Relaxed point defects in Ga4Sb3As (I-42m)

Each is one defect in a periodic cell, named by the atoms that it adds and removes. Nearby atoms may have rearranged, and its site needn't be the most stable one. Unless it was free, the lattice is the bulk crystal's, which may come from another functional.

One As vacancy (As5Ga24Sb18, charge -3), loosely relaxed in r2SCAN+rVV10:
47
Lattice="2.9953 -8.986 -5.9851 2.9953 8.986 -5.9851 8.986 -2.9953 5.9851" pbc="T T T"
Sb 5.915 -2.874 -8.898
Sb 8.931 0.08 -8.943
Sb 6.077 2.908 -8.903
Ga 7.416 -4.53 -7.49
Ga 10.509 -1.422 -7.46
Ga 4.589 4.49 -7.411
Ga 7.055 0.951 -7.071
Ga 4.93 -0.96 -7.037
Sb 3.055 -2.923 -6.071
Sb 3.006 -8.972 -5.967
As 5.991 -5.962 -6.011
Sb 8.834 -2.851 -5.957
As 11.953 0.002 -5.991
As 5.992 5.96 -5.964
Sb 3.15 2.839 -5.908
Ga 7.034 -0.925 -4.766
Ga 5.003 0.898 -4.786
Ga 7.399 -7.433 -4.575
Ga 10.549 -4.487 -4.554
Ga 10.514 1.46 -4.568
Ga 7.441 4.484 -4.572
Ga 4.528 -4.554 -4.533
Ga 13.392 -1.384 -4.497
Ga 4.593 7.401 -4.502
Sb 6.037 -2.905 -3.1
Sb 5.94 2.916 -3.067
Sb 8.984 -5.971 -3.032
Sb 12.048 -3.05 -2.954
Sb 3.056 0.034 -3.042
Sb 8.954 -0.02 -3.036
Sb 11.998 2.963 -2.984
Sb 8.977 5.964 -3.005
Ga 7.547 -4.394 -1.461
Ga 4.387 -1.627 -1.479
Ga 10.464 -1.564 -1.462
Ga 1.589 1.566 -1.461
Ga 7.591 1.61 -1.487
Ga 10.402 -7.531 -1.406
Ga 10.437 4.42 -1.439
Sb 5.922 -6.062 -0.151
As 9.011 -3.002 -0.014
Sb 5.996 -0.012 -0.045
As 8.996 3 -0.004
Ga 7.565 -1.577 1.424
Ga 10.456 -4.451 1.452
Ga 10.49 1.581 1.466
Sb 8.981 0.017 2.987

One As vacancy (As5Ga24Sb18, charge +1), loosely relaxed in r2SCAN+rVV10:
47
Lattice="2.9953 -8.986 -5.9851 2.9953 8.986 -5.9851 8.986 -2.9953 5.9851" pbc="T T T"
Sb 6.081 -3.045 -9.038
Sb 8.893 0.045 -8.783
Sb 6.07 2.853 -8.76
Ga 4.275 -1.765 -7.682
Ga 7.405 -4.6 -7.385
Ga 10.586 -1.432 -7.432
Ga 4.615 4.601 -7.438
Ga 7.115 1.035 -6.85
As 5.994 -6.029 -5.955
Sb 8.967 -2.963 -6.003
Sb 8.936 2.972 -6.045
Sb 2.956 -3.109 -5.869
As 11.986 -0.009 -5.942
Ga 7.37 -1.11 -4.822
Ga 4.7 1.487 -4.653
Ga 10.553 -4.585 -4.556
Ga 10.585 1.502 -4.558
Ga 7.486 4.608 -4.573
Ga 7.364 -7.455 -4.466
Ga 13.508 -1.372 -4.524
Ga 4.655 7.488 -4.528
Ga 4.623 -4.661 -4.408
Sb 6.051 -2.836 -3.146
Sb 3.094 0.057 -3.089
Sb 8.991 -5.997 -2.999
Sb 11.965 -2.945 -3.049
Sb 8.98 0.053 -3.048
Sb 6.038 3.043 -3.019
Ga 7.547 -4.374 -1.536
Ga 4.438 -1.561 -1.492
Ga 10.378 -1.575 -1.469
Ga 1.611 1.586 -1.481
Ga 10.378 -7.602 -1.436
Ga 7.552 1.578 -1.442
Ga 10.446 4.434 -1.441
Sb 12 0.008 -0.071
As 3.036 -2.957 -0.001
As 8.972 -2.993 -0.032
Sb 0.051 0.011 -0.01
Sb 5.965 0.004 0.02
As 9.005 3.007 -0.035
Ga 10.43 -4.361 1.431
Ga 7.574 -1.56 1.422
Ga 10.396 1.572 1.438
Sb 9.034 -5.95 2.98
Sb 6.034 -2.979 2.99
Sb 8.992 0.003 2.986

One As vacancy (As5Ga24Sb18, charge -1), loosely relaxed in r2SCAN+rVV10:
47
Lattice="2.9953 -8.986 -5.9851 2.9953 8.986 -5.9851 8.986 -2.9953 5.9851" pbc="T T T"
Sb 5.93 -2.877 -8.852
Sb 8.881 0.07 -8.792
Sb 6.072 2.867 -8.784
Ga 7.396 -4.608 -7.493
Ga 10.544 -1.443 -7.41
Ga 4.59 4.581 -7.42
Ga 4.818 -1.156 -6.854
Ga 7.16 1.117 -6.813
As 5.985 -6.017 -5.988
Sb 8.953 -3.031 -6.006
As 11.96 -0.045 -5.906
Ga 7.211 -1.143 -5.006
Ga 4.81 1.165 -5.028
Ga 10.542 1.491 -4.556
Ga 7.447 4.57 -4.57
Ga 7.359 -7.446 -4.493
Ga 4.543 -4.629 -4.471
Ga 10.612 -4.578 -4.488
Ga 4.583 7.443 -4.461
Ga 13.453 -1.442 -4.448
Sb 6.044 -2.872 -3.175
Sb 3.104 0.048 -3.165
Sb 8.889 -0.007 -3.152
Sb 5.932 2.902 -3.181
Sb 8.997 -6.018 -2.994
Sb 12.096 -3.083 -2.877
Ga 7.603 -4.334 -1.531
Ga 4.41 -1.573 -1.526
Ga 10.423 -1.53 -1.543
Ga 1.622 1.557 -1.507
Ga 7.521 1.575 -1.516
Ga 10.372 -7.63 -1.383
Ga 10.431 4.431 -1.432
Sb 6.001 -5.933 -0.107
As 9.019 -2.954 -0.058
As 8.979 2.98 -0.052
Sb 11.975 -6.054 -0.017
As 3.005 -2.957 0.011
Sb 0.046 0.012 -0.005
Sb 5.955 -0.002 -0.013
Sb 11.994 0.005 -0.029
Ga 10.436 -4.427 1.399
Ga 7.566 -1.567 1.402
Ga 10.415 1.636 1.513
Sb 9.009 -5.963 2.981
Sb 6.003 -2.986 2.984
Sb 8.976 -0.006 2.984

One As vacancy (As5Ga24Sb18, charge -2, atomic moments summing to 0.6 μB), loosely relaxed in r2SCAN+rVV10:
47
Lattice="2.9953 -8.986 -5.9851 2.9953 8.986 -5.9851 8.986 -2.9953 5.9851" pbc="T T T"
Sb 5.917 -2.879 -8.875
Sb 8.923 0.058 -8.88
Sb 6.067 2.888 -8.841
Ga 7.403 -4.563 -7.482
Ga 10.528 -1.448 -7.433
Ga 4.583 4.524 -7.401
Ga 4.87 -1.039 -6.973
Ga 7.136 1.026 -6.978
Sb 3.025 -8.977 -5.979
As 5.987 -5.993 -5.993
Sb 3.031 -2.99 -6.042
Sb 8.877 -2.926 -5.968
As 11.959 -0.025 -5.956
Sb 3.086 2.901 -5.94
Ga 7.126 -0.97 -4.89
Ga 4.929 0.997 -4.902
Ga 10.537 1.479 -4.574
Ga 7.433 4.521 -4.567
Ga 7.385 -7.443 -4.537
Ga 4.542 -4.591 -4.499
Ga 10.567 -4.533 -4.524
Ga 13.421 -1.418 -4.475
Ga 4.586 7.414 -4.485
Sb 6.043 -2.873 -3.15
Sb 3.073 0.041 -3.097
Sb 8.932 0.01 -3.082
Sb 5.928 2.909 -3.113
Sb 8.981 -5.991 -3.008
Sb 8.987 5.969 -3.002
Sb 12.054 -3.065 -2.923
Ga 7.568 -4.353 -1.498
Ga 4.4 -1.598 -1.509
Ga 10.439 -1.544 -1.494
Ga 1.603 1.564 -1.482
Ga 7.555 1.605 -1.493
Ga 10.387 -7.575 -1.395
Ga 10.438 4.418 -1.439
Sb 5.955 -5.996 -0.133
As 3.004 -2.993 0.011
As 9.011 -2.98 -0.031
Sb 5.979 -0.011 -0.03
As 8.988 2.995 -0.021
Ga 10.449 -4.442 1.424
Ga 7.562 -1.575 1.42
Ga 10.45 1.604 1.49
Sb 9.014 -6.003 2.991
Sb 8.974 0.006 2.988

One As vacancy (As5Ga24Sb18, charge -4, atomic moments summing to 0.6 μB), relaxed in r2SCAN+rVV10:
47
Lattice="2.9953 -8.986 -5.9851 2.9953 8.986 -5.9851 8.986 -2.9953 5.9851" pbc="T T T"
Sb 6.001 0.007 -11.937
Sb 5.915 -2.892 -8.884
Sb 8.909 0.075 -8.903
Sb 6.074 2.923 -8.898
Ga 7.436 -4.55 -7.483
Ga 10.506 -1.438 -7.446
Ga 4.579 4.508 -7.415
Ga 4.996 -0.971 -6.998
Ga 7.006 0.984 -7.025
Sb 3.058 -2.914 -6.066
Sb 8.915 2.923 -6.11
As 5.983 -5.971 -5.998
As 11.953 -0.01 -5.979
As 6.003 5.981 -5.979
Sb 8.88 -2.915 -5.94
Sb 3.089 2.898 -5.915
Ga 7.008 -0.99 -4.893
Ga 5.015 0.973 -4.919
Ga 10.5 1.441 -4.553
Ga 7.434 4.499 -4.562
Ga 7.383 -7.441 -4.546
Ga 4.523 -4.544 -4.526
Ga 10.573 -4.49 -4.545
Ga 13.393 -1.388 -4.481
Ga 4.596 7.389 -4.485
Sb 6.054 -2.919 -3.093
Sb 8.91 -0.067 -3.073
Sb 3.086 0.069 -3.075
Sb 5.93 2.908 -3.077
Sb 8.99 -5.978 -3.018
Sb 11.995 2.974 -2.99
Sb 8.986 5.974 -3.001
Sb 12.077 -3.058 -2.915
Ga 7.536 -4.401 -1.453
Ga 4.403 -1.604 -1.508
Ga 10.451 -1.54 -1.483
Ga 1.598 1.543 -1.466
Ga 7.594 1.596 -1.513
Ga 10.405 -7.538 -1.394
Ga 10.435 4.418 -1.432
As 9.013 -2.993 -0.014
Sb 5.993 -0.002 -0.037
As 8.985 2.994 -0.004
Ga 7.572 -1.57 1.425
Ga 10.484 1.591 1.447
Ga 10.458 -4.429 1.455
Sb 8.988 0.021 2.996

One Sb vacancy (As6Ga24Sb17, charge -3), loosely relaxed in r2SCAN+rVV10:
47
Lattice="2.9953 -8.986 -5.9851 2.9953 8.986 -5.9851 8.986 -2.9953 5.9851" pbc="T T T"
Sb 5.941 0.135 -11.819
Sb 6.017 -2.959 -8.992
Sb 8.823 0.17 -8.969
Ga 4.976 3.848 -7.772
Ga 7.049 2.008 -7.661
Ga 7.405 -4.601 -7.452
Ga 4.524 -1.445 -7.374
Ga 10.506 -1.304 -7.43
As 5.999 0.111 -6.094
As 5.934 5.856 -6.1
As 5.965 -5.954 -5.959
Sb 8.967 -2.966 -6.015
Sb 3.056 -3.115 -5.861
Ga 7.402 -7.408 -4.579
Ga 7.331 -1.4 -4.585
Ga 4.522 1.377 -4.557
Ga 10.577 1.442 -4.577
Ga 7.434 4.625 -4.576
Ga 4.616 7.426 -4.623
Ga 10.603 -4.492 -4.534
Ga 4.205 -5.156 -4.166
Ga 13.731 -0.847 -4.122
Sb 5.866 -3.098 -3.123
Sb 8.994 -5.95 -3.021
Sb 12.087 -2.912 -3.021
Sb 2.972 -0.044 -2.967
Sb 8.994 -0.043 -3.024
Sb 6.003 2.991 -3.036
Sb 8.986 6.016 -2.962
Sb 12.135 2.818 -2.915
Ga 7.53 -4.351 -1.495
Ga 4.423 -1.668 -1.456
Ga 7.58 1.561 -1.48
Ga 10.396 -7.512 -1.42
Ga 10.428 -1.644 -1.433
Ga 1.589 1.557 -1.403
Ga 10.527 4.443 -1.387
Sb 11.996 -0.009 -0.056
As 9.018 -8.99 0.021
Sb 5.977 -5.956 -0.044
As 8.981 -3.03 0.019
Sb 5.994 -0.032 -0.022
As 8.995 3.017 -0.018
Ga 10.441 1.589 1.42
Ga 10.404 -4.507 1.453
Ga 7.586 -1.568 1.456
Sb 9.007 0.025 3.004

One Sb vacancy (As6Ga24Sb17, charge +1), relaxed in r2SCAN+rVV10:
47
Lattice="2.9953 -8.986 -5.9851 2.9953 8.986 -5.9851 8.986 -2.9953 5.9851" pbc="T T T"
Sb 6 -3.006 -8.963
Ga 7.217 1.643 -7.599
Ga 4.684 4.382 -7.541
Ga 7.385 -4.582 -7.391
Ga 4.592 -1.449 -7.384
Ga 10.581 -1.392 -7.375
Sb 3.071 -8.961 -5.969
Sb 8.984 -2.986 -5.987
As 5.979 0.073 -6.041
Sb 3.011 2.973 -6.005
Sb 8.926 3.012 -6.025
As 5.976 5.926 -6.025
As 5.955 -6.033 -5.943
Ga 7.376 -1.426 -4.592
Ga 10.518 1.407 -4.554
Ga 7.44 -7.419 -4.543
Ga 4.43 -4.701 -4.468
Ga 10.608 -4.509 -4.545
Ga 4.552 1.405 -4.539
Ga 7.393 4.573 -4.52
Ga 4.593 7.397 -4.528
Ga 13.583 -1.298 -4.44
Sb 5.954 -8.919 -2.973
Sb 9.012 -5.95 -3.004
Sb 5.928 -3.049 -2.993
Sb 12.065 -2.94 -2.953
Sb 2.996 -0.039 -2.999
Sb 8.954 -0.031 -2.995
Sb 5.961 2.986 -2.968
Ga 10.416 -7.562 -1.488
Ga 1.606 1.574 -1.487
Ga 7.561 1.575 -1.452
Ga 7.56 -4.419 -1.439
Ga 4.413 -1.598 -1.429
Ga 10.406 -1.584 -1.443
Ga 10.436 4.425 -1.396
As 9.04 -8.937 0.034
Sb 11.947 -6.034 0.019
As 8.979 -2.996 -0.011
Sb 5.994 -0.01 -0.007
As 8.988 3.005 -0.002
Ga 10.388 -4.426 1.425
Ga 7.571 -1.57 1.429
Ga 10.429 1.606 1.417
Sb 9.028 -6.053 2.972
Sb 6.005 -2.985 2.993
Sb 9.014 0.001 2.959

One Sb vacancy (As6Ga24Sb17, charge -1), relaxed in r2SCAN+rVV10:
47
Lattice="2.9953 -8.986 -5.9851 2.9953 8.986 -5.9851 8.986 -2.9953 5.9851" pbc="T T T"
Sb 6.009 -2.945 -8.962
Ga 7.37 -4.585 -7.421
Ga 4.568 -1.339 -7.441
Ga 10.524 -1.294 -7.42
Ga 7.01 1.902 -7.402
Ga 5 4.068 -7.401
Sb 3.053 -8.98 -5.961
As 5.91 -6.021 -6.019
Sb 8.975 -2.959 -6.021
As 5.984 0.053 -5.977
Sb 3.001 2.98 -5.946
Sb 9.003 2.991 -5.931
As 6.009 5.927 -5.935
Ga 7.382 -7.385 -4.58
Ga 4.04 -5.012 -4.598
Ga 10.7 -4.382 -4.57
Ga 13.952 -0.913 -4.569
Ga 7.286 -1.529 -4.532
Ga 4.521 1.364 -4.496
Ga 10.567 1.362 -4.486
Ga 7.472 4.595 -4.474
Ga 4.638 7.45 -4.509
Sb 9.023 -5.877 -3.111
Sb 5.735 -3.262 -3.087
Sb 12.233 -2.703 -3.074
Sb 2.961 -0.104 -3.01
Sb 8.927 -0.097 -2.964
Sb 5.978 2.981 -2.972
Sb 5.821 -8.736 -2.912
Sb 12.184 2.75 -2.895
Ga 10.355 -7.488 -1.545
Ga 7.508 -4.435 -1.49
Ga 4.397 -1.683 -1.455
Ga 1.59 1.514 -1.513
Ga 10.458 -1.614 -1.426
Ga 7.552 1.554 -1.425
Ga 10.523 4.359 -1.421
Sb 11.951 -5.985 -0.076
As 9.045 -8.92 -0.016
As 8.963 -3.038 -0.024
Sb 5.948 -0.043 -0.013
As 9.008 3.013 -0.001
Ga 10.343 -4.527 1.424
Ga 7.57 -1.576 1.42
Ga 10.433 1.612 1.456
Sb 8.989 0.007 2.972
Sb 6.035 -2.968 3.059

One Sb vacancy (As6Ga24Sb17, charge -2, atomic moments summing to 0.6 μB), relaxed in r2SCAN+rVV10:
47
Lattice="2.9953 -8.986 -5.9851 2.9953 8.986 -5.9851 8.986 -2.9953 5.9851" pbc="T T T"
Sb 5.983 0.076 -11.885
Sb 6.016 -2.956 -8.982
Sb 8.814 0.209 -8.938
Ga 5.021 3.974 -7.585
Ga 7.015 1.904 -7.502
Ga 7.386 -4.592 -7.435
Ga 4.544 -1.391 -7.426
Ga 10.519 -1.295 -7.42
As 5.929 -5.986 -5.993
Sb 3.009 -3.043 -5.984
Sb 8.972 -2.963 -6.02
As 5.982 0.065 -6.022
Sb 3.017 2.985 -6.006
Sb 8.977 2.998 -5.979
As 5.978 5.892 -6.015
Ga 7.383 -7.391 -4.582
Ga 10.647 -4.442 -4.551
Ga 4.619 7.439 -4.578
Ga 7.319 -1.468 -4.548
Ga 4.513 1.371 -4.525
Ga 10.575 1.397 -4.532
Ga 7.456 4.608 -4.521
Ga 4.109 -5.049 -4.401
Ga 13.879 -0.86 -4.303
Sb 9.002 -5.915 -3.066
Sb 5.807 -3.177 -3.098
Sb 12.153 -2.807 -3.054
Sb 2.966 -0.076 -2.985
Sb 8.96 -0.062 -2.986
Sb 5.986 2.986 -3.008
Sb 12.167 2.783 -2.916
Ga 10.368 -7.504 -1.487
Ga 7.513 -4.402 -1.483
Ga 4.415 -1.672 -1.453
Ga 1.583 1.532 -1.461
Ga 7.56 1.567 -1.45
Ga 10.442 -1.63 -1.428
Ga 10.53 4.396 -1.407
As 9.042 -8.96 0.011
As 8.968 -3.034 -0.003
Sb 5.969 -0.031 -0.015
As 9.003 3.015 -0.011
Ga 10.381 -4.514 1.429
Ga 7.576 -1.571 1.436
Ga 10.441 1.597 1.433
Sb 6.016 -2.971 3.041
Sb 8.998 0.017 2.983

One Sb vacancy (As6Ga24Sb17, charge -4, atomic moments summing to 0.6 μB), relaxed in r2SCAN+rVV10:
47
Lattice="2.9953 -8.986 -5.9851 2.9953 8.986 -5.9851 8.986 -2.9953 5.9851" pbc="T T T"
Sb 5.941 0.099 -11.814
Sb 6.01 -2.973 -8.978
Sb 8.87 0.111 -8.951
Ga 5.074 3.997 -7.934
Ga 6.951 1.895 -7.821
Ga 7.379 -4.623 -7.42
Ga 4.506 -1.449 -7.37
Ga 10.542 -1.317 -7.407
As 6.005 0.063 -6.078
Sb 3.077 3.031 -6.111
Sb 8.898 2.969 -6.097
As 5.945 5.888 -6.092
Sb 8.972 -2.987 -6.005
As 5.918 -5.944 -5.898
Sb 3.031 -3.088 -5.851
As 12.049 -0.032 -5.907
Ga 7.391 -7.413 -4.563
Ga 7.336 -1.416 -4.565
Ga 4.534 1.391 -4.594
Ga 10.564 1.475 -4.615
Ga 7.437 4.608 -4.604
Ga 4.636 7.412 -4.605
Ga 10.6 -4.515 -4.517
Ga 4.109 -5.091 -4.081
Ga 13.846 -0.905 -4.057
Sb 5.885 -3.092 -3.101
Sb 8.987 -5.966 -2.997
Sb 12.082 -2.916 -3.026
Sb 2.984 -0.012 -2.973
Sb 9.003 -0.021 -3.034
Sb 5.994 2.998 -3.036
Sb 8.977 6.005 -2.968
Sb 12.072 2.884 -2.943
Ga 7.51 -4.375 -1.464
Ga 4.436 -1.642 -1.452
Ga 7.584 1.572 -1.482
Ga 10.39 -7.531 -1.393
Ga 10.443 -1.61 -1.439
Ga 1.586 1.551 -1.375
Ga 10.504 4.445 -1.401
As 8.974 -2.999 0.009
Sb 6.003 -0.01 -0.014
As 9.002 3.005 -0.004
Ga 10.474 1.55 1.404
Ga 10.386 -4.463 1.454
Ga 7.584 -1.56 1.469
Sb 9.014 0.025 3.019

One Ga vacancy (As6Ga23Sb18, charge -3), loosely relaxed in r2SCAN+rVV10:
47
Lattice="2.9953 -8.986 -5.9851 2.9953 8.986 -5.9851 8.986 -2.9953 5.9851" pbc="T T T"
Sb 5.994 0.006 -11.909
Sb 6.011 -2.969 -8.974
Sb 8.795 0.203 -8.759
Sb 6.179 2.819 -8.775
Ga 10.51 -1.362 -7.529
Ga 4.629 4.531 -7.528
Ga 7.411 -4.588 -7.428
Ga 4.616 -1.387 -7.362
Sb 8.82 2.834 -6.263
As 6.102 0.1 -6.09
Sb 3 -2.999 -5.967
Sb 8.987 -2.983 -5.998
As 11.959 -0.009 -5.984
Sb 3.024 2.993 -5.995
As 5.977 5.978 -5.977
As 5.988 -5.991 -5.944
Ga 10.472 1.495 -4.661
Ga 7.496 4.494 -4.662
Ga 7.329 -1.401 -4.59
Ga 4.616 1.343 -4.586
Ga 7.349 -7.493 -4.464
Ga 4.489 -4.624 -4.464
Ga 10.557 -4.551 -4.535
Ga 13.474 -1.294 -4.475
Ga 4.694 7.485 -4.464
Sb 8.97 -5.979 -2.994
Sb 6 -3.01 -2.99
Sb 12.021 -2.983 -2.995
Sb 3.001 0.006 -2.974
Sb 8.981 -0.008 -3.032
Sb 5.996 3.003 -3.025
Sb 11.946 2.975 -3.016
Sb 8.972 5.967 -3.015
Ga 10.419 -1.566 -1.465
Ga 7.566 1.57 -1.469
Ga 10.384 -7.553 -1.429
Ga 7.527 -4.451 -1.377
Ga 4.422 -1.601 -1.433
Ga 1.576 1.572 -1.412
Ga 10.432 4.437 -1.434
As 8.996 -2.986 0
Sb 5.986 0.008 0.015
As 8.986 2.999 0.003
Ga 7.573 -1.574 1.448
Ga 10.44 1.578 1.438
Ga 10.406 -4.417 1.457
Sb 8.995 0.014 3.01

One Ga vacancy (As6Ga23Sb18, charge -2, atomic moments summing to 0.6 μB), loosely relaxed in r2SCAN+rVV10:
47
Lattice="2.9953 -8.986 -5.9851 2.9953 8.986 -5.9851 8.986 -2.9953 5.9851" pbc="T T T"
Sb 5.991 0.001 -11.947
Sb 6 -2.972 -8.972
Sb 8.785 0.222 -8.813
Sb 6.187 2.814 -8.837
Ga 10.489 -1.356 -7.479
Ga 4.634 4.507 -7.465
Ga 7.423 -4.58 -7.441
Ga 4.614 -1.394 -7.345
Sb 8.836 2.845 -6.261
As 6.105 0.114 -6.113
As 6.001 -5.981 -5.967
Sb 2.993 -3.002 -5.964
Sb 8.973 -2.979 -5.989
As 11.959 0.003 -5.978
Sb 3.014 2.982 -5.98
As 5.987 5.984 -5.966
Ga 7.324 -1.385 -4.585
Ga 4.622 1.337 -4.582
Ga 10.471 1.494 -4.634
Ga 7.495 4.494 -4.648
Ga 7.368 -7.465 -4.483
Ga 4.528 -4.608 -4.481
Ga 10.56 -4.553 -4.536
Ga 13.456 -1.348 -4.488
Ga 4.645 7.477 -4.474
Sb 8.978 -5.972 -2.994
Sb 6.009 -3.002 -2.986
Sb 12.01 -2.999 -2.986
Sb 3.008 0.005 -2.977
Sb 8.979 -0.011 -3.027
Sb 5.999 2.998 -3.032
Sb 11.968 2.963 -3.01
Sb 8.96 5.984 -3.017
Ga 10.416 -1.571 -1.457
Ga 7.557 1.567 -1.464
Ga 10.39 -7.555 -1.429
Ga 7.539 -4.446 -1.372
Ga 4.42 -1.6 -1.432
Ga 1.584 1.579 -1.423
Ga 10.417 4.426 -1.43
As 8.999 -2.988 0.006
Sb 5.986 -0.001 0.015
As 8.98 2.995 -0.001
Ga 10.431 1.585 1.444
Ga 10.411 -4.417 1.468
Ga 7.575 -1.571 1.453
Sb 8.996 0.015 3.006

One interstitial As atom (As7Ga24Sb18, charge +1), loosely relaxed in r2SCAN+rVV10:
49
Lattice="2.9953 -8.986 -5.9851 2.9953 8.986 -5.9851 8.986 -2.9953 5.9851" pbc="T T T"
Sb 6.015 -2.961 -9.049
Sb 6.025 2.961 -8.916
Ga 7.397 -4.558 -7.506
Ga 10.608 -1.331 -7.453
Ga 4.568 -1.496 -7.446
Ga 4.619 4.57 -7.432
Ga 7.38 1.361 -7.348
As 5.86 -5.926 -6.135
Sb 8.962 -2.944 -6.089
Sb 14.934 -2.948 -5.964
As 5.931 -0.07 -5.944
Sb 8.971 2.929 -5.918
Sb 3.062 -2.989 -5.849
As 11.786 -0.127 -5.592
Ga 7.212 -7.382 -4.745
Ga 10.62 -4.47 -4.717
Ga 4.606 7.481 -4.571
Ga 4.6 -4.639 -4.489
Ga 7.389 -1.486 -4.538
Ga 4.536 1.407 -4.538
Ga 7.434 4.607 -4.548
Ga 13.405 -1.499 -4.372
Ga 10.418 1.423 -4.303
Sb 8.91 -5.905 -3.366
Sb 5.979 -8.915 -2.984
Sb 6.028 -3.086 -2.954
Sb 2.949 0.016 -2.97
Sb 5.984 3.007 -3.034
As 9.724 -8.34 -2.922
Sb 11.945 -3.083 -2.941
Sb 8.858 -0.066 -2.884
Sb 11.991 2.992 -2.937
Ga 7.589 -4.621 -1.458
Ga 4.4 -1.614 -1.5
Ga 10.386 -1.622 -1.452
Ga 1.436 1.615 -1.502
Ga 10.426 4.472 -1.478
Ga 7.477 1.582 -1.429
Ga 10.302 -7.644 -0.752
As 9.026 -3.178 -0.107
Sb 12.017 -0.031 -0.077
As 8.984 3.03 -0.109
As 3.003 -2.979 0.004
Sb 5.905 -0.015 -0.045
Ga 7.576 -1.725 1.186
Ga 10.522 1.691 1.238
Ga 10.392 -4.434 1.479
Sb 9.159 -0.095 2.543
Sb 6.03 -2.938 2.965

One interstitial As atom (As7Ga24Sb18, charge -1), relaxed in r2SCAN+rVV10:
49
Lattice="2.9953 -8.986 -5.9851 2.9953 8.986 -5.9851 8.986 -2.9953 5.9851" pbc="T T T"
Sb 6.084 -3.049 -8.919
Sb 8.918 -0.02 -8.868
Sb 5.992 3.009 -8.935
Ga 4.646 -1.46 -7.413
Ga 10.628 -1.397 -7.43
Ga 4.499 4.514 -7.41
Ga 7.52 -4.594 -7.347
Ga 7.376 1.419 -7.347
Sb 3.137 -8.892 -5.974
As 5.908 -5.771 -5.875
Sb 9.061 -2.965 -5.943
As 5.978 -0.001 -5.919
Sb 2.99 2.943 -5.932
As 5.902 5.845 -5.896
Ga 10.642 -4.594 -4.571
Ga 10.624 1.429 -4.598
Ga 7.12 -7.334 -4.455
Ga 4.438 -4.417 -4.509
Ga 7.434 -1.408 -4.502
Ga 13.458 -1.42 -4.541
Ga 4.574 7.395 -4.513
Ga 4.576 1.39 -4.442
Ga 7.387 4.476 -4.45
Sb 9.036 -6.118 -3.11
Sb 5.986 -2.989 -2.952
Sb 12.075 -3.04 -2.993
Sb 2.918 -0.098 -3.038
Sb 9.138 -0.044 -3.031
Sb 6.1 2.839 -2.8
Ga 7.59 -4.543 -1.568
Ga 10.495 -7.63 -1.52
Ga 10.49 -1.646 -1.453
Ga 10.576 4.632 -1.532
Ga 4.228 -1.793 -1.421
Ga 1.78 1.629 -1.366
Ga 8.036 1.615 -1.367
Sb 4.986 0.501 -0.604
As 8.967 -3.072 -0.141
As 9.071 -8.97 -0.012
Sb 6.004 -5.99 0.007
Sb 11.922 -5.942 -0.046
As 9.289 3.218 -0.016
As 7.203 0.584 0.659
Ga 10.329 -4.407 1.336
Ga 7.774 -1.612 1.367
Ga 10.467 1.598 1.466
Sb 6.025 -2.905 2.885
Sb 9.012 -5.977 2.97
Sb 9.166 -0.083 3.043

One interstitial As atom (As7Ga24Sb18, charge -3), relaxed in r2SCAN+rVV10:
49
Lattice="2.9953 -8.986 -5.9851 2.9953 8.986 -5.9851 8.986 -2.9953 5.9851" pbc="T T T"
Sb 5.953 -2.873 -8.983
Sb 5.981 2.956 -8.906
Ga 7.348 -4.473 -7.493
Ga 10.458 -1.416 -7.41
Ga 4.435 4.455 -7.403
Ga 4.517 -1.441 -7.335
Ga 7.293 1.315 -7.293
As 5.974 -5.872 -5.998
Sb 3.027 -3.14 -5.935
Sb 8.995 -3.055 -5.935
Sb 8.962 2.925 -5.946
As 5.826 5.828 -5.939
As 5.924 -0.081 -5.824
Ga 8.005 -7.014 -5.273
Ga 10.619 1.286 -4.612
Ga 13.464 -1.474 -4.524
Ga 7.417 4.539 -4.547
Ga 4.661 7.475 -4.457
Ga 4.639 -4.595 -4.422
Ga 10.587 -4.55 -4.381
Ga 7.5 -1.463 -4.438
Ga 4.547 1.396 -4.426
Sb 8.903 -6.023 -2.968
Sb 8.981 0.129 -2.965
Sb 11.924 2.94 -2.987
Sb 5.998 -8.819 -2.909
Sb 12.004 -2.943 -2.895
Sb 2.911 -0.005 -2.944
Sb 5.983 3.026 -2.94
Sb 5.921 -2.922 -2.85
Ga 10.387 -7.597 -1.477
Ga 10.321 -1.574 -1.464
Ga 10.375 4.483 -1.48
Ga 7.506 -4.446 -1.391
Ga 1.569 1.638 -1.39
Ga 4.162 -1.567 -1.269
Sb 6.974 -0.528 -0.692
Ga 6.991 2.067 -0.705
As 9.067 -9.084 -0.035
As 9.121 -3.195 0.029
Sb 0.06 -0.018 0.011
Sb 11.913 -0.087 0.067
As 9.036 3.119 0.094
As 4.733 -0.425 0.83
Ga 10.435 1.618 1.446
Ga 10.492 -4.58 1.474
Ga 7.821 -1.693 1.451
Sb 5.97 -2.902 2.944
Sb 9.029 0.031 2.995
